Relaxed structures: amorphous SiO2/HfO2 with an oxide layer of 75% Cs and 25% Na

Each slab has the added oxide between SiO2 below and HfO2 above. Learned potentials melted, quenched and relaxed it. DFT then relaxed only its middle, for up to 12 steps.

A slab (Cs6Hf24Na2O100Si24), relaxed in r2SCAN:
156
Lattice="10.5 0 0 0 10.5 0 0 0 30" pbc="T T F"
O 5.09 1.649 5.237
O 3.092 10.142 5.22
O 2.459 2.173 5.253
O 7.808 2.2 5.502
O 2.63 7.328 5.527
Si 3.602 1.123 5.722
O 10.441 2.784 5.817
O 6.095 4.151 5.764
O 2.141 4.635 5.91
O 9.418 0.23 5.98
Si 6.279 2.517 5.954
O 0.182 6.115 5.972
Si 1.507 3.139 6.149
Si 3.26 8.761 6.07
Si 9.194 1.832 6.279
Si 1.749 6.162 6.303
O 4.846 8.746 6.293
O 8.343 5.433 6.409
O 9.32 8.074 6.537
O 6.265 6.781 6.709
Si 6.777 5.261 6.754
O 7.219 9.412 6.832
Si 9.443 6.507 6.908
Si 8.832 9.543 6.933
Si 6.088 8.315 7.199
O 3.617 1.126 7.353
O 2.619 8.9 7.548
O 6.202 2.205 7.553
O 1.699 2.822 7.744
O 8.988 1.961 7.903
O 1.749 6.509 7.91
O 6.53 4.688 8.254
Si 3.077 2.262 8.38
O 9.324 9.931 8.432
O 4.138 3.494 8.48
O 9.465 6.393 8.54
Si 5.746 3.326 8.631
Si 2.61 7.685 8.622
O 5.972 8.357 8.832
O 3.969 6.852 8.936
Si 9.18 0.892 9.119
O 2.917 1.621 9.82
Si 9.584 5.367 9.799
Si 5.216 7.369 9.877
O 10.482 1.253 9.988
O 2.117 8.277 10.027
O 7.924 0.817 10.124
O 6.071 2.835 10.108
O 0.366 4.615 10.144
O 5.821 5.943 10.339
O 8.301 5.296 10.765
O 5.176 8.221 11.249
Si 3.035 1.312 11.401
Si 0.269 0.801 11.526
Si 6.869 5.574 11.512
Si 2.132 8.959 11.562
O 0.68 9.753 11.589
O 3.228 10.228 11.57
Si 7.847 0.537 11.731
Si 5.81 2.734 11.699
O 1.557 1.692 12.043
O 4.244 2.292 11.975
O 7.421 9.505 11.99
O 6.256 4.228 12.243
Cs 2.41 5.174 12.21
O 9.34 0.915 12.321
O 6.771 1.603 12.322
O 7.067 6.868 12.45
Si 6.308 8.366 12.467
O 2.252 7.899 12.693
O 5.722 8.706 13.859
Cs 10.001 9.264 14.83
Na 2.681 7.695 15.143
Cs 8.791 5.432 15.552
Si 5.691 8.67 15.605
O 4.863 7.245 15.776
O 4.78 10.007 15.827
O 7.303 8.737 15.943
Cs 2.93 2.23 16.101
O 0.733 3.913 16.318
O 2.051 9.528 16.504
O 0.921 6.891 16.593
O 3.308 5.162 17.455
O 6.557 5.508 17.64
Hf 3.784 9.655 17.63
Hf 1.165 5.126 17.73
O 9.628 9.02 17.711
Hf 4.756 6.47 17.754
O 5.589 8.559 17.794
Hf 1.041 8.389 17.908
Hf 7.623 8.867 18.059
O 9.576 5.111 18.336
O 3.206 7.769 18.279
Cs 9.81 1.964 18.51
Na 5.238 2.722 18.47
O 4.204 0.766 18.685
Hf 7.841 5.289 19.136
O 7.516 10.473 19.134
O 2.202 9.823 19.19
O 1.601 3.765 19.262
O 7.216 3.403 19.38
O 1.112 6.971 19.406
O 7.581 7.375 19.42
O 4.805 6.682 19.949
O 4.505 3.792 20.346
Hf 2.824 7.245 20.405
Hf 3.619 0.152 20.602
O 5.28 9.261 20.787
Hf 2.633 3.666 20.866
Hf 6.838 0.143 21.044
O 5.303 1.434 21.029
Cs 10.411 9.66 20.98
Hf 6.299 3.309 21.14
Hf 6.355 7.418 21.093
O 7.197 5.395 21.218
O 2.609 1.716 21.45
O 2.648 5.562 21.52
O 2.773 8.89 21.523
O 7.808 1.866 21.582
O 7.737 8.861 21.619
O 1.297 0.139 23.205
O 6.546 0.134 23.217
O 1.292 3.635 23.205
O 6.542 3.629 23.219
O 1.294 7.136 23.207
O 6.543 7.125 23.218
O 3.826 0.134 23.401
O 9.074 0.132 23.41
O 3.822 3.638 23.403
O 9.069 3.629 23.418
O 3.823 7.136 23.403
O 9.072 7.131 23.413
Hf 2.708 1.885 23.684
Hf 7.957 1.879 23.705
Hf 2.707 5.386 23.686
Hf 7.957 5.38 23.705
Hf 2.708 8.886 23.687
Hf 7.96 8.881 23.701
Hf 0.049 0.133 24.796
Hf 5.292 0.132 24.797
Hf 0.049 3.63 24.797
Hf 5.29 3.633 24.799
Hf 0.047 7.132 24.797
Hf 5.291 7.132 24.799
O 1.345 1.885 25.162
O 4.145 1.885 25.213
O 6.587 1.879 25.177
O 9.402 1.879 25.23
O 1.343 5.383 25.163
O 4.145 5.386 25.218
O 6.588 5.378 25.177
O 9.403 5.383 25.227
O 1.343 8.887 25.162
O 4.144 8.884 25.221
O 6.587 8.882 25.168
O 9.401 8.883 25.227

A slab (Cs6Hf24Na2O100Si24), relaxed in r2SCAN:
156
Lattice="10.5 0 0 0 10.5 0 0 0 30" pbc="T T F"
O 4.387 8.602 5.24
O 2.157 7.042 5.38
O 7.006 9.18 5.405
O 1.742 9.541 5.458
O 4.971 0.527 5.65
O 9.665 8.575 5.667
Si 2.89 8.423 5.815
Si 5.517 9.542 5.957
O 5.868 2.868 6.094
O 2.182 4.626 6.119
O 10.315 5.756 6.06
O 10.125 0.453 6.188
O 7.888 6.806 6.164
Si 8.16 8.385 6.239
O 8.047 4.34 6.264
Si 0.329 9.527 6.277
O 3.144 2.26 6.403
Si 1.388 6 6.357
Si 4.702 1.822 6.561
O 0.4 2.81 6.578
Si 8.85 5.644 6.728
Si 1.938 3.24 6.882
Si 7.188 3.207 6.986
O 8.286 2.009 7.142
Si 9.874 1.693 7.159
O 3.113 8.473 7.432
O 5.635 9.435 7.57
O 8.072 8.752 7.833
O 0.643 9.047 7.815
O 1.496 6.551 7.889
O 4.987 1.571 8.154
O 8.966 5.626 8.352
Si 1.843 8.073 8.356
O 1.97 3.516 8.467
O 6.578 3.609 8.456
O 10.328 1.296 8.644
Cs 4.553 5.997 8.596
Si 6.776 9.222 8.697
Si 5.444 2.648 9.264
O 7.325 10.463 9.624
O 6.042 8.241 9.748
O 2.167 1.361 9.849
O 4.111 3.331 9.826
O 2.45 8.238 9.802
Si 2.495 2.98 9.917
Si 9.392 5.78 9.95
Si 0.597 0.904 10.034
O 9.665 7.415 10.125
Na 8.402 3.112 10.443
O 10.212 4.514 10.42
O 6.267 2.111 10.512
O 0.436 9.92 10.636
O 10.328 1.92 10.979
O 3.039 5.974 10.988
Si 6.882 0.702 11.05
O 8.184 5.947 11.129
O 1.817 3.584 11.203
Si 2.867 7.49 11.25
Si 5.785 8.622 11.343
Si 8.65 7.503 11.489
O 5.731 10.228 11.631
O 4.368 8.06 11.771
Si 0.31 3.217 11.862
O 7.204 8.132 11.966
O 8.001 1.164 12.065
Si 0.516 9.211 12.135
O 1.77 8.18 12.243
O 9.664 8.312 12.461
O 9.275 3.482 12.559
O 1.015 2.539 13.215
O 0.681 10.368 13.203
Si 8.37 2.312 13.349
Cs 5.135 5.173 13.69
O 7.052 2.833 13.997
Si 0.527 1.233 14.117
O 9.399 1.458 14.282
O 1.353 1.102 15.424
Cs 4.232 1.728 15.567
Cs 0.748 3.953 16.009
Cs 7.469 8.044 16.006
Na 7.296 4.294 16.32
Cs 1.613 8.566 16.416
O 5.57 5.811 16.567
O 9.03 5.765 16.672
O 3.765 9.947 18.444
O 0.239 1.931 18.544
O 3.759 1.897 18.547
O 7.242 1.889 18.54
O 7.227 4.639 18.469
O 3.593 4.654 18.456
O 0.396 7.2 18.532
O 3.598 7.185 18.501
O 7.257 7.162 18.532
O 7.238 9.916 18.455
O 0.243 9.953 18.451
O 0.391 4.691 18.569
Hf 5.46 5.825 18.584
Hf 9.002 5.842 18.63
Hf 1.995 0.638 18.979
Hf 5.508 0.591 19.003
Hf 8.995 0.623 18.965
Hf 2.019 5.849 19.081
Hf 7.233 3.33 20.029
Hf 3.777 8.494 20.04
Hf 0.233 3.305 20.082
Hf 3.758 3.306 20.05
Hf 0.219 8.511 20.054
Hf 7.249 8.456 20.052
O 5.456 4.4 20.169
O 9.003 4.377 20.19
O 2.001 9.659 20.287
O 8.989 9.684 20.313
O 5.465 7.154 20.408
O 9.023 7.172 20.446
O 5.506 9.668 20.351
O 1.991 1.877 20.517
O 5.494 1.886 20.528
O 9.007 1.874 20.522
O 2.019 4.402 20.482
O 2.019 7.176 20.586
O 0.248 3.039 22.2
O 3.749 3.04 22.201
O 7.251 3.037 22.2
O 0.257 8.29 22.195
O 3.756 8.285 22.196
O 7.25 8.289 22.199
O 0.249 0.514 22.393
O 3.752 0.512 22.387
O 7.247 0.511 22.391
O 0.246 5.763 22.394
O 3.75 5.761 22.397
O 7.254 5.759 22.388
Hf 2 1.629 22.68
Hf 5.499 1.631 22.682
Hf 8.998 1.629 22.682
Hf 1.999 6.877 22.679
Hf 5.503 6.877 22.68
Hf 8.999 6.879 22.679
Hf 0.245 4.291 23.785
Hf 3.747 4.291 23.787
Hf 7.25 4.293 23.784
Hf 0.251 9.541 23.78
Hf 3.752 9.541 23.778
Hf 7.248 9.543 23.782
O 9.004 8.252 24.147
O 2.004 0.187 24.203
O 5.497 0.192 24.21
O 8.998 0.192 24.209
O 1.997 2.995 24.155
O 5.496 2.999 24.157
O 8.997 2.999 24.155
O 1.993 5.438 24.209
O 5.502 5.44 24.207
O 8.995 5.443 24.215
O 2.004 8.246 24.151
O 5.503 8.248 24.153

A slab (Cs6Hf24Na2O100Si24), relaxed in r2SCAN:
156
Lattice="10.5 0 0 0 10.5 0 0 0 30" pbc="T T F"
O 1.002 2.716 5.339
O 2.104 0.169 5.401
O 2.278 7.878 5.36
O 9.487 4.816 5.456
O 1.642 5.239 5.467
O 3.65 2.209 5.604
O 10.461 9.365 5.663
Si 0.465 4.179 5.881
Si 1.547 9.244 5.942
Si 2.14 1.703 5.953
O 4.192 6.049 6.046
O 9.032 7.354 6.047
O 7.857 9.764 6.009
O 6.905 5.936 6.104
Si 2.596 6.413 6.065
O 5.622 3.816 6.203
Si 8.516 5.862 6.317
O 6.033 1.217 6.375
Si 9.152 8.893 6.475
Si 4.952 2.414 6.551
Si 5.515 5.344 6.718
Si 6.982 0.121 7.078
O 0.287 3.91 7.471
O 1.738 9.137 7.546
O 2.01 1.713 7.59
O 2.138 6.531 7.62
O 8.753 5.523 7.881
O 6.092 9.52 7.908
O 8.085 0.843 8.061
O 4.447 2.524 8.102
O 9.304 9.105 8.11
O 5.449 5.414 8.354
Si 2.284 7.912 8.443
O 3.814 0.083 8.469
Si 3.244 1.565 8.632
Si 9.769 4.477 8.571
O 3.886 8.082 8.691
Si 4.805 9.402 8.879
Si 9.042 10.438 9.019
O 8.986 3.273 9.302
O 10.214 0.974 9.533
Si 6.234 5.089 9.732
O 10.207 5.501 9.72
O 1.515 7.809 9.851
O 7.484 6.036 10.125
O 2.827 1.814 10.162
O 8.301 9.931 10.345
Si 9.745 2.302 10.395
O 5.307 9.463 10.406
Si 9.008 6.04 10.725
O 5.64 4.164 10.777
O 0.379 3.255 11.066
O 9.59 7.501 11.063
Si 0.733 7.466 11.232
O 8.667 1.794 11.486
Si 8.307 0.211 11.778
Si 2.834 1.435 11.774
O 1.14 5.952 11.759
O 9.196 5.054 12.005
Si 5.32 9.9 12.017
O 1.475 0.597 12.123
O 4.184 0.59 12.107
Si 0.284 4.558 12.093
Cs 4.08 6.259 12.197
O 6.802 0.131 12.333
O 1.115 8.535 12.34
O 2.892 2.804 12.618
O 9.509 10.147 12.694
O 5.13 8.705 13.005
Si 0.644 9.987 13.028
O 0.779 4.086 13.521
Cs 6.09 3.062 13.907
Si 2.321 3.51 14.033
O 3.255 4.737 14.412
O 0.885 9.925 14.562
Cs 7.41 7.322 14.774
Na 10.181 2.752 15.131
O 1.989 2.502 15.193
O 8.344 4.303 15.198
Cs 1.785 7.106 15.286
Cs 3.388 0.209 15.998
O 5.217 2.498 16.589
Na 3.294 3.763 16.732
Hf 8.585 4.682 17.01
O 10.046 6.122 16.98
O 9.898 3.031 17.292
O 6.809 5.924 17.277
Cs 10.195 9.738 17.347
Hf 5.702 2.503 18.384
O 1.887 7.691 18.429
O 7.391 3.711 18.494
O 4.563 8.153 18.454
O 6.932 0.76 18.645
O 1.82 4.455 18.6
O 1.448 1.163 18.679
Hf 0.561 6.217 18.707
O 7.036 8.246 18.837
Hf 0.44 2.883 18.925
Hf 5.875 6.575 18.852
O 4.322 1 18.99
O 4.509 3.944 19.116
Hf 5.516 9.781 19.235
O 9.79 4.719 19.401
O 9.805 7.315 19.665
Hf 2.921 7.934 20.134
O 9.272 9.925 20.082
Hf 2.66 0.746 20.232
O 9.438 2.417 20.242
O 4.222 6.29 20.205
Hf 8.094 0.946 20.32
Hf 8.121 4.189 20.294
Hf 3.037 4.581 20.274
Hf 8.337 8.224 20.362
O 7.107 6.081 20.505
O 4.079 9.591 20.572
O 1.942 2.731 20.726
O 1.689 6.177 20.702
O 1.621 9.61 20.747
O 6.811 2.634 20.799
O 6.77 9.78 20.847
O 2.811 0.925 22.417
O 8.058 0.921 22.405
O 2.814 4.422 22.423
O 8.061 4.428 22.407
O 2.811 7.918 22.416
O 8.059 7.92 22.411
O 0.287 0.923 22.606
O 5.531 0.913 22.605
O 0.288 4.42 22.611
O 5.537 4.416 22.614
O 0.286 7.921 22.605
O 5.535 7.914 22.611
Hf 1.405 2.671 22.905
Hf 6.648 2.665 22.889
Hf 1.405 6.171 22.902
Hf 6.654 6.166 22.899
Hf 1.402 9.671 22.896
Hf 6.649 9.666 22.894
Hf 4.067 0.913 24.001
Hf 9.314 0.92 23.99
Hf 4.07 4.413 24.007
Hf 9.315 4.42 23.993
Hf 4.067 7.912 24.002
Hf 9.318 7.92 23.993
O 2.775 2.665 24.38
O 5.219 2.66 24.424
O 8.023 2.672 24.356
O 10.463 2.669 24.426
O 2.775 6.172 24.378
O 5.219 6.162 24.429
O 8.024 6.171 24.372
O 10.464 6.172 24.42
O 2.775 9.67 24.368
O 5.218 9.662 24.427
O 8.023 9.676 24.363
O 10.464 9.67 24.419

A slab (Cs6Hf24Na2O100Si24), relaxed in r2SCAN:
156
Lattice="10.5 0 0 0 10.5 0 0 0 30" pbc="T T F"
O 3.56 4.599 5.252
O 1.228 3.155 5.455
O 6.222 5.467 5.506
O 5.62 2.829 5.578
O 1.014 5.761 5.605
O 0.452 0.403 5.849
Si 5.069 4.354 5.899
Si 2.032 4.522 5.904
O 8.871 6.285 5.92
O 6.392 0.08 5.963
O 6.923 8.059 6.027
O 0.21 8.219 6.11
Si 7.275 6.494 6.261
Si 0.953 1.858 6.416
Si 10.4 6.647 6.406
Si 6.131 1.59 6.53
Si 7.186 9.444 6.842
Si 10.399 9.663 6.782
O 2.431 1.623 7.025
O 8.786 9.761 6.952
O 7.603 1.926 7.089
O 10.278 2.245 7.47
O 4.848 4.446 7.505
O 2.263 4.556 7.516
O 5.017 1.381 7.684
O 8.531 4.134 7.845
O 7.056 6.276 7.853
Si 8.781 2.547 7.977
O 0.083 6.417 8.016
Si 3.51 1.493 8.217
O 0.661 9.747 8.228
O 6.623 9.384 8.377
Si 3.548 4.322 8.475
Si 7.683 5.137 8.784
O 3.064 0.186 9.027
O 3.448 2.837 9.122
O 8.547 2.085 9.496
Si 1.599 10.175 9.453
O 6.543 4.396 9.638
Si 10.286 6.218 9.615
O 3.568 5.364 9.695
O 8.732 5.815 9.788
Si 6.548 9.245 10.012
O 0.784 0.929 10.103
O 0.576 4.904 10.229
O 10.466 7.607 10.435
O 1.955 9.045 10.547
O 6.884 0.274 10.565
O 7.562 8.107 10.616
O 5.102 8.858 10.615
Si 7.802 1.57 10.833
Si 6.442 4.28 11.252
Si 3.679 5.324 11.325
Si 0.097 1.086 11.565
O 6.972 2.767 11.575
Si 0.765 8.547 11.558
Si 0.837 4.264 11.732
O 4.898 4.299 11.711
O 9.009 1.197 11.82
O 3.942 6.802 11.843
O 7.181 5.546 11.895
O 0.66 2.611 11.967
O 2.414 4.565 11.996
Si 7.487 7.169 11.995
Cs 3.862 1.298 12.107
Si 4.73 8.232 12.141
O 0.336 10.056 12.176
O 10.401 5.066 12.757
O 8.872 7.272 12.784
O 0.95 7.546 12.789
O 6.207 7.784 12.773
O 3.988 9.243 13.054
Si 10.233 6.582 13.453
O 10.271 6.538 14.991
Cs 5.802 4.314 15.545
Cs 6.52 0.016 15.671
Cs 2.1 8.247 15.883
Cs 9.536 3.416 16.034
Cs 2.581 2.121 16.167
Na 9.093 7.297 16.715
O 0.651 0.26 16.769
O 7.764 5.49 16.87
O 4.092 5.736 16.858
O 4.15 10.207 16.877
Na 5.03 7.853 17.11
O 5.858 4.115 18.544
Hf 0.397 0.23 18.648
O 6.02 1.392 18.641
O 2.22 4 18.565
O 6.147 9.341 18.605
O 9.188 9.376 18.577
O 9.204 1.451 18.661
O 9.554 4.136 18.672
O 2.291 6.62 18.75
O 9.565 6.64 18.744
Hf 4.341 0.17 18.763
O 2.443 1.113 18.786
Hf 4.124 5.342 18.762
Hf 7.609 5.339 18.807
O 5.89 6.645 18.758
Hf 7.655 0.08 19.24
Hf 0.675 5.272 19.215
O 0.873 9.063 19.807
O 4.002 9.045 19.903
Hf 2.401 2.64 20.201
Hf 5.86 2.812 20.182
Hf 9.39 2.786 20.247
Hf 5.947 7.962 20.229
Hf 9.429 8.004 20.183
O 4.079 3.842 20.32
O 7.635 3.878 20.348
Hf 2.421 7.855 20.296
O 0.561 1.373 20.59
O 0.684 3.899 20.645
O 7.695 6.664 20.592
O 7.685 9.162 20.65
O 4.23 1.347 20.654
O 4.174 6.62 20.679
O 7.649 1.399 20.752
O 0.637 6.654 20.769
O 2.418 7.776 22.348
O 5.911 7.78 22.348
O 2.402 2.527 22.355
O 5.905 2.531 22.352
O 9.396 2.534 22.357
O 9.404 7.781 22.355
O 2.407 0.001 22.544
O 5.911 0.004 22.543
O 9.409 0.004 22.547
O 2.41 5.249 22.548
O 5.91 5.252 22.551
O 9.41 5.255 22.558
Hf 0.658 1.117 22.838
Hf 4.159 1.118 22.833
Hf 7.659 1.123 22.835
Hf 0.663 6.365 22.838
Hf 4.162 6.367 22.835
Hf 7.659 6.371 22.84
Hf 2.408 3.781 23.941
Hf 5.907 3.781 23.941
Hf 9.406 3.782 23.945
Hf 2.413 9.029 23.933
Hf 5.911 9.033 23.933
Hf 9.41 9.034 23.938
O 0.652 2.485 24.311
O 4.157 2.487 24.308
O 7.651 2.489 24.313
O 0.667 7.735 24.305
O 4.166 7.738 24.306
O 7.656 7.74 24.312
O 0.662 4.927 24.37
O 4.156 4.931 24.366
O 7.657 4.932 24.37
O 0.66 10.176 24.364
O 4.16 10.18 24.358
O 7.662 10.183 24.361

A slab (Cs6Hf24Na2O100Si24), relaxed in r2SCAN:
156
Lattice="10.5 0 0 0 10.5 0 0 0 30" pbc="T T F"
O 3.55 8.438 5.237
O 6.117 7.909 5.299
O 0.806 8.001 5.432
O 8.722 7.001 5.47
O 2.307 5.9 5.678
O 5.354 0.035 5.896
O 6.654 5.325 5.939
Si 2.321 7.546 5.859
Si 4.986 8.916 5.924
Si 7.18 6.887 6.029
O 6.625 2.439 6.301
Si 10.06 7.42 6.336
Si 6.469 0.862 6.821
O 7.717 10.283 6.765
O 0.992 3.598 6.872
Si 6.401 3.985 6.882
Si 1.484 5.181 6.927
O 0.138 6.085 7.096
O 9.618 8.591 7.387
O 4.889 4.062 7.452
O 7.299 7.582 7.515
O 2.421 7.739 7.474
O 4.834 8.659 7.53
Si 8.091 9.01 7.752
O 7.447 4.266 8.081
Si 1.266 2.675 8.207
O 2.571 5.163 8.153
O 0.709 1.144 8.32
Si 3.432 8.661 8.324
O 2.777 10.134 8.317
O 6.251 1.048 8.446
O 2.889 2.609 8.398
Si 3.678 4.028 8.518
O 7.588 9.411 9.239
Si 1.736 0.246 9.379
O 0.584 3.506 9.457
Na 6.167 7.514 9.615
O 3.788 7.79 9.642
Si 6.566 0.12 9.723
Si 7.576 4.478 9.68
O 8.009 6.043 9.824
O 0.738 9.626 9.943
O 3.863 4.24 10.103
O 9.958 7.564 10.12
O 5.119 10.01 10.093
O 8.615 3.428 10.273
O 6.231 4.596 10.564
O 2.685 0.523 10.655
Si 10.169 3.652 10.833
Si 9.08 6.513 10.932
Si 0.534 8.411 10.945
O 7.255 0.806 10.99
O 1.758 7.344 11.236
Si 3.355 7.603 11.196
Si 4.803 4.752 11.298
O 10.009 5.261 11.343
Si 4.215 10.463 11.431
O 4.291 6.312 11.66
O 4.414 1.561 11.836
O 3.497 9.011 11.952
O 0.14 2.832 12.065
O 8.342 7.342 12.132
O 10.437 8.878 12.378
Si 6.909 0.389 12.554
O 5.552 10.015 12.562
O 4.885 3.945 12.686
O 8.123 9.948 13.094
Si 4.968 2.323 13.168
Si 8.997 8.535 13.15
O 6.574 1.805 13.332
Cs 1.303 0.9 13.566
Cs 1.287 5.606 13.823
O 4.094 2.094 14.448
O 9.161 7.963 14.586
Cs 6.064 7.233 14.652
O 3.282 7.278 15.578
Cs 8.842 3.834 15.978
Cs 4.046 10.249 16.061
Cs 4.112 4.411 16.153
Na 9.662 7.651 16.727
O 6.815 5.582 16.785
O 1.248 6.008 16.782
Si 2.244 7.33 16.771
O 1.457 8.773 16.88
O 2.819 7.178 18.366
O 0.108 3.809 18.525
O 5.372 0.371 18.59
O 0.11 0.503 18.562
O 2.608 0.499 18.628
O 7.877 3.715 18.64
O 5.384 3.77 18.589
O 5.457 7.523 18.559
O 7.997 7.561 18.601
O 7.836 0.399 18.656
O 2.611 3.818 18.656
Hf 6.623 5.668 18.67
O 0.259 7.416 18.8
Hf 1.27 5.542 18.891
Hf 1.235 9.296 18.893
Hf 6.536 2.117 19.092
Hf 1.296 2.161 19.097
Hf 6.591 9.153 19.091
Hf 3.961 0.375 20.15
Hf 4.003 3.913 20.137
Hf 9.188 3.902 20.145
Hf 4.015 7.362 20.084
Hf 9.21 0.425 20.152
O 5.087 5.651 20.234
Hf 9.257 7.377 20.177
O 10.349 5.567 20.362
O 10.305 9.233 20.378
O 5.083 2.111 20.479
O 10.346 2.161 20.483
O 7.852 5.647 20.514
O 2.57 5.683 20.541
O 2.572 9.089 20.469
O 5.101 9.141 20.469
O 2.568 2.126 20.647
O 7.809 2.12 20.654
O 7.818 9.155 20.66
O 3.718 0.385 22.275
O 8.97 0.387 22.279
O 3.715 3.895 22.281
O 8.964 3.893 22.28
O 3.715 7.384 22.28
O 8.964 7.39 22.279
O 1.19 0.388 22.478
O 6.441 0.386 22.468
O 1.185 3.888 22.47
O 6.435 3.89 22.474
O 1.186 7.387 22.471
O 6.436 7.387 22.476
Hf 2.301 2.139 22.76
Hf 7.553 2.14 22.756
Hf 2.305 5.639 22.762
Hf 7.554 5.639 22.762
Hf 2.305 9.137 22.758
Hf 7.556 9.137 22.761
Hf 4.97 0.385 23.86
Hf 10.217 0.387 23.867
Hf 4.967 3.888 23.866
Hf 10.216 3.888 23.864
Hf 4.967 7.386 23.867
Hf 10.218 7.387 23.865
O 3.67 2.14 24.231
O 8.918 2.142 24.232
O 3.671 5.645 24.24
O 8.922 5.645 24.238
O 3.674 9.138 24.23
O 8.924 9.14 24.237
O 0.861 2.139 24.289
O 6.111 2.135 24.281
O 0.865 5.635 24.288
O 6.115 5.634 24.291
O 0.867 9.135 24.288
O 6.117 9.139 24.288

A slab (Cs6Hf24Na2O100Si24), relaxed in r2SCAN:
156
Lattice="10.5 0 0 0 10.5 0 0 0 30" pbc="T T F"
O 10.174 3.996 5.296
O 0.719 6.55 5.364
O 10.313 9.225 5.457
O 7.575 3.194 5.598
O 9.475 1.37 5.687
O 2.319 4.42 5.674
O 6.128 1.006 5.774
O 4.923 3.544 5.949
Si 0.816 5 5.928
Si 9.132 2.937 6.004
Si 0.765 8.012 6.067
O 2.261 8.677 6.128
O 4.152 6.164 6.217
Si 10.264 0.127 6.341
Si 6.217 2.586 6.275
Si 3.755 4.588 6.447
O 5.412 8.695 6.351
O 3.888 0.28 6.527
O 1.303 0.606 6.557
Si 5.433 10.312 6.668
Si 2.505 10.096 6.93
Si 4.936 7.294 7.093
O 0.504 5.069 7.526
O 6.242 6.45 7.54
O 9.269 3.171 7.608
O 0.287 7.834 7.612
O 9.679 10.195 7.804
O 6.409 2.52 7.9
O 3.454 4.271 8.011
O 8.171 8.088 7.961
O 6.099 10.469 8.151
Si 9.75 4.507 8.394
O 4.032 7.667 8.397
Si 9.619 8.668 8.362
O 8.523 5.543 8.52
Si 7.463 6.754 8.533
O 2.544 9.824 8.522
Si 6.594 1.3 8.961
Si 3.354 8.751 9.4
O 8.099 1.031 9.588
Si 3.013 4.251 9.596
O 2.039 2.911 9.911
O 10.085 3.999 9.863
O 9.847 8.485 9.905
O 2.027 5.482 10.032
O 6.849 7.104 9.981
O 5.684 1.611 10.247
O 4.459 9.487 10.34
O 2.285 8.156 10.44
O 4.292 4.346 10.593
Si 0.62 3.095 10.711
Si 8.826 0.855 11.058
O 10.245 1.772 11.149
O 10.36 6.551 11.349
Si 1.222 5.704 11.446
Si 9.706 8.225 11.505
Si 6.782 7.124 11.591
O 9.064 9.902 11.678
Si 6.076 1.652 11.816
Si 4.713 9.434 11.938
O 0.95 4.133 11.966
O 6.193 5.662 12.014
Si 2.07 8.165 12.045
O 7.694 1.527 12.062
Si 4.928 4.525 12.124
O 8.272 7.531 12.135
O 5.774 8.249 12.207
O 5.708 3.083 12.397
O 0.58 8.716 12.414
O 5.298 0.359 12.483
O 2.144 6.598 12.481
O 3.279 9.078 12.686
Cs 8.65 4.384 12.963
O 4.031 4.796 13.357
Cs 0.157 0.647 14.376
Na 5.36 4.891 15.111
O 7.337 3.922 15.237
Cs 7.681 7.711 15.478
Cs 7.133 0.975 15.867
Cs 1.752 7.45 16
Cs 2.026 3.499 16.113
O 9.832 9.534 16.441
O 5.404 6.411 16.672
O 9.365 5.839 16.778
O 9.595 2.725 16.874
Hf 8.253 4.23 16.879
O 6.545 3.942 18.183
O 1.192 5.117 18.194
O 3.302 1.364 18.339
Hf 9.742 9.521 18.346
O 5.926 1.047 18.412
O 3.755 4.346 18.399
Hf 4.749 6.117 18.418
O 3.498 7.681 18.413
O 8.515 0.726 18.485
O 8.536 7.831 18.456
Na 4.479 9.772 18.558
Hf 10.063 6.201 18.831
O 0.671 8.077 18.762
O 0.576 0.52 18.912
Hf 9.858 2.264 18.855
Hf 4.868 2.636 18.924
O 9.076 4.299 18.901
O 6.279 6.175 19.742
O 1.008 2.821 19.884
Hf 2.146 4.537 19.917
Hf 7.172 0.725 20.024
Hf 2.224 1.057 19.957
Hf 2.26 7.745 20.018
O 6.168 9.426 19.989
Hf 7.417 4.342 20.075
Hf 7.41 7.906 20.12
O 6.169 2.663 20.442
O 0.927 6.118 20.425
O 2.968 9.657 20.404
O 8.662 2.462 20.489
O 3.491 2.683 20.524
O 3.506 6.099 20.473
O 8.704 6.146 20.53
O 8.721 9.578 20.502
O 2.267 0.864 22.164
O 7.519 0.864 22.165
O 2.269 4.374 22.163
O 7.519 4.376 22.167
O 2.26 7.86 22.166
O 7.51 7.86 22.167
O 4.789 0.865 22.361
O 10.043 0.861 22.354
O 4.794 4.369 22.36
O 10.043 4.366 22.357
O 4.786 7.868 22.366
O 10.037 7.862 22.362
Hf 3.679 2.619 22.649
Hf 8.93 2.613 22.647
Hf 8.925 9.612 22.65
Hf 3.673 6.117 22.652
Hf 8.92 6.113 22.653
Hf 3.673 9.616 22.653
Hf 1.009 0.861 23.745
Hf 6.259 0.866 23.747
Hf 1.01 4.365 23.745
Hf 6.261 4.369 23.75
Hf 1.005 7.861 23.749
Hf 6.257 7.866 23.753
O 2.301 2.617 24.114
O 7.553 2.618 24.114
O 2.297 6.114 24.123
O 7.547 6.117 24.128
O 2.297 9.613 24.12
O 7.549 9.614 24.118
O 5.113 2.617 24.175
O 10.362 2.611 24.172
O 5.106 6.117 24.181
O 10.355 6.112 24.179
O 5.108 9.62 24.183
O 10.358 9.614 24.177
